Relaxed surfaces of Sc2MoO6 (P321)

Miller indices refer to the conventional cell with roughly a = 8.7 Å, c = 4.8 Å. A slab's termination, or an adsorbate's site, needn't be the most stable one. Unless it was free, the lattice is the bulk crystal's, which may come from another functional.

A (10-10) slab (3 Mo, 18 O and 6 Sc atoms), relaxed in r2SCAN:
27
Lattice="4.7698 0 0 0 8.717 0 0 0 21.7993" pbc="T T F"
O 1.867 1.386 7.404
O 1.299 7.502 7.49
O 1.303 4.406 7.563
Sc 0.273 5.855 8.219
Sc 2.35 3.093 8.509
Mo 2.246 8.703 8.458
O 3.461 7.353 9.012
O 3.501 1.323 9.256
O 3.764 4.451 9.294
O 1.26 8.594 9.977
O 1.083 5.695 10.078
O 1.07 2.945 10.152
Sc 0 1.251 10.9
Mo 0 4.293 10.9
Sc 2.385 6.955 10.9
O 3.7 2.945 11.647
O 3.687 5.695 11.721
O 3.51 8.594 11.822
O 1.269 1.323 12.543
O 1.006 4.451 12.505
O 1.309 7.353 12.787
Sc 2.42 3.093 13.29
Mo 2.524 8.703 13.341
Sc 4.497 5.855 13.58
O 3.467 4.406 14.236
O 3.471 7.502 14.309
O 2.903 1.386 14.396

A (10-10) slab with H added as an adsorbate (1 H, 6 Mo, 36 O and 12 Sc atoms, net moment 1 μB), relaxed in r2SCAN with the first 30 atoms held:
55
Lattice="-9.5396 0 0 -4.7698 -8.717 0 0 0 21.7993" pbc="T T F"
O -12.442 -7.331 6.154
O -7.673 -7.331 6.154
O -8.241 -1.215 6.24
O -3.471 -1.215 6.24
O -8.237 -4.311 6.313
O -3.467 -4.311 6.313
Sc -9.267 -2.862 6.969
Sc -4.497 -2.862 6.969
Mo -7.294 -0.014 7.208
Mo -2.524 -0.014 7.208
Sc -11.959 -5.624 7.259
Sc -7.189 -5.624 7.259
O -6.079 -1.364 7.762
O -1.309 -1.364 7.762
O -10.809 -7.394 8.006
O -6.039 -7.394 8.006
O -10.546 -4.266 8.044
O -5.776 -4.266 8.044
O -8.279 -0.123 8.727
O -3.51 -0.123 8.727
O -8.456 -3.022 8.828
O -3.687 -3.022 8.828
O -8.47 -5.772 8.902
O -3.7 -5.772 8.902
Sc -9.54 -7.466 9.65
Sc -4.77 -7.466 9.65
Mo -9.54 -4.424 9.65
Mo -4.77 -4.424 9.65
Sc -7.155 -1.762 9.65
Sc -2.385 -1.762 9.65
O -5.876 -5.858 10.426
O -10.593 -5.782 10.417
O -10.638 -3.027 10.491
O -5.925 -2.99 10.576
O -6.036 -0.11 10.59
O -1.245 -0.146 10.626
O -13.028 -7.393 11.303
O -8.275 -7.389 11.334
O -8.535 -4.25 11.281
O -3.806 -4.259 11.318
O -3.466 -1.358 11.568
O -8.254 -1.341 11.607
Sc -7.183 -5.694 11.876
Sc -11.902 -5.611 12.021
Mo -11.8 -8.716 12.106
Mo -2.212 -0.018 12.136
Sc -4.969 -2.725 12.238
Sc -9.828 -2.877 12.332
O -10.858 -4.311 13.011
O -6.576 -7.294 13.121
O -6.088 -4.325 13.124
O -6.044 -1.204 13.078
O -1.333 -1.22 13.135
O -11.44 -7.322 13.178
H -5.94 -4.637 14.021

A (10-10) slab with H added as an adsorbate (1 H, 6 Mo, 36 O and 12 Sc atoms, net moment 1 μB), relaxed in r2SCAN with the first 30 atoms held:
55
Lattice="-9.5396 0 0 -4.7698 -8.717 0 0 0 21.7993" pbc="T T F"
O -12.442 -7.331 6.154
O -7.673 -7.331 6.154
O -8.241 -1.215 6.24
O -3.471 -1.215 6.24
O -8.237 -4.311 6.313
O -3.467 -4.311 6.313
Sc -9.267 -2.862 6.969
Sc -4.497 -2.862 6.969
Mo -7.294 -0.014 7.208
Mo -2.524 -0.014 7.208
Sc -11.959 -5.624 7.259
Sc -7.189 -5.624 7.259
O -6.079 -1.364 7.762
O -1.309 -1.364 7.762
O -10.809 -7.394 8.006
O -6.039 -7.394 8.006
O -10.546 -4.266 8.044
O -5.776 -4.266 8.044
O -8.279 -0.123 8.727
O -3.51 -0.123 8.727
O -8.456 -3.022 8.828
O -3.687 -3.022 8.828
O -8.47 -5.772 8.902
O -3.7 -5.772 8.902
Sc -9.54 -7.466 9.65
Sc -4.77 -7.466 9.65
Mo -9.54 -4.424 9.65
Mo -4.77 -4.424 9.65
Sc -7.155 -1.762 9.65
Sc -2.385 -1.762 9.65
O -10.613 -5.846 10.443
O -5.857 -5.799 10.398
O -10.658 -2.997 10.538
O -5.858 -2.975 10.516
O -1.21 -0.155 10.58
O -6.161 -0.064 10.664
O -3.729 -4.301 11.265
O -8.558 -4.22 11.289
O -8.329 -7.408 11.442
O -3.466 -1.339 11.415
O -13.239 -7.31 11.467
Sc -11.814 -5.584 12.039
Sc -7.096 -5.554 12.013
O -8.204 -1.319 12.026
Mo -7.005 -8.712 12.059
H -4.377 -7.319 12.166
Sc -4.904 -2.926 12.306
Mo -6.849 -0.152 12.335
Sc -9.892 -2.86 12.371
O -6.344 -7.282 12.954
O -6.042 -4.276 13
O -10.86 -4.322 13.093
O -1.501 -1.239 13.135
O -5.71 -1.182 13.187
O -11.53 -7.369 13.264

A (10-10) slab (6 Mo, 36 O and 12 Sc atoms), relaxed in HSE06+D4 with the first 30 atoms held:
54
Lattice="-9.5396 0 0 -4.7698 -8.717 0 0 0 21.7993" pbc="T T F"
O -12.442 -7.331 6.154
O -7.673 -7.331 6.154
O -8.241 -1.215 6.24
O -3.471 -1.215 6.24
O -8.237 -4.311 6.313
O -3.467 -4.311 6.313
Sc -9.267 -2.862 6.969
Sc -4.497 -2.862 6.969
Mo -7.294 -0.014 7.208
Mo -2.524 -0.014 7.208
Sc -11.959 -5.624 7.259
Sc -7.189 -5.624 7.259
O -6.079 -1.364 7.762
O -1.309 -1.364 7.762
O -10.809 -7.394 8.006
O -6.039 -7.394 8.006
O -10.546 -4.266 8.044
O -5.776 -4.266 8.044
O -8.279 -0.123 8.727
O -3.51 -0.123 8.727
O -8.456 -3.022 8.828
O -3.687 -3.022 8.828
O -8.47 -5.772 8.902
O -3.7 -5.772 8.902
Sc -9.54 -7.466 9.65
Sc -4.77 -7.466 9.65
Mo -9.54 -4.424 9.65
Mo -4.77 -4.424 9.65
Sc -7.155 -1.762 9.65
Sc -2.385 -1.762 9.65
O -10.599 -5.762 10.378
O -5.829 -5.762 10.378
O -10.617 -3.025 10.447
O -5.847 -3.025 10.447
O -6.039 -0.118 10.56
O -1.27 -0.118 10.56
O -8.546 -4.26 11.236
O -3.776 -4.26 11.236
O -13.038 -7.392 11.281
O -8.268 -7.392 11.281
O -8.226 -1.347 11.519
O -3.456 -1.347 11.519
Sc -11.893 -5.622 12.002
Sc -7.123 -5.622 12.002
Mo -7.016 -0.009 12.064
Mo -2.246 -0.009 12.064
Sc -9.83 -2.86 12.302
Sc -5.06 -2.86 12.302
O -10.865 -4.3 12.942
O -6.095 -4.3 12.942
O -6.081 -1.204 13.021
O -1.311 -1.204 13.021
O -11.394 -7.331 13.092
O -6.624 -7.331 13.092

A (10-10) slab with H added as an adsorbate (1 H, 6 Mo, 36 O and 12 Sc atoms, net moment 1 μB), relaxed in HSE06+D4 with the first 30 atoms held:
55
Lattice="-9.5396 0 0 -4.7698 -8.717 0 0 0 21.7993" pbc="T T F"
O -12.442 -7.331 6.154
O -7.673 -7.331 6.154
O -8.241 -1.215 6.24
O -3.471 -1.215 6.24
O -8.237 -4.311 6.313
O -3.467 -4.311 6.313
Sc -9.267 -2.862 6.969
Sc -4.497 -2.862 6.969
Mo -7.294 -0.014 7.208
Mo -2.524 -0.014 7.208
Sc -11.959 -5.624 7.259
Sc -7.189 -5.624 7.259
O -6.079 -1.364 7.762
O -1.309 -1.364 7.762
O -10.809 -7.394 8.006
O -6.039 -7.394 8.006
O -10.546 -4.266 8.044
O -5.776 -4.266 8.044
O -8.279 -0.123 8.727
O -3.51 -0.123 8.727
O -8.456 -3.022 8.828
O -3.687 -3.022 8.828
O -8.47 -5.772 8.902
O -3.7 -5.772 8.902
Sc -9.54 -7.466 9.65
Sc -4.77 -7.466 9.65
Mo -9.54 -4.424 9.65
Mo -4.77 -4.424 9.65
Sc -7.155 -1.762 9.65
Sc -2.385 -1.762 9.65
O -5.865 -5.867 10.422
O -10.582 -5.761 10.395
O -10.619 -3.03 10.463
O -5.923 -2.979 10.561
O -6.041 -0.101 10.577
O -1.257 -0.144 10.613
O -13.022 -7.393 11.294
O -8.272 -7.389 11.31
O -8.541 -4.248 11.253
O -3.817 -4.249 11.314
O -8.245 -1.324 11.585
O -3.462 -1.343 11.557
Sc -7.181 -5.699 11.837
Sc -11.915 -5.604 11.985
Mo -11.794 -8.708 12.08
Mo -2.215 -0.016 12.109
Sc -4.978 -2.719 12.206
Sc -9.829 -2.873 12.304
O -10.867 -4.299 12.959
O -6.056 -1.189 13.042
O -11.419 -7.317 13.123
O -6.588 -7.302 13.081
O -6.119 -4.306 13.084
O -1.334 -1.209 13.09
H -5.989 -4.595 13.988
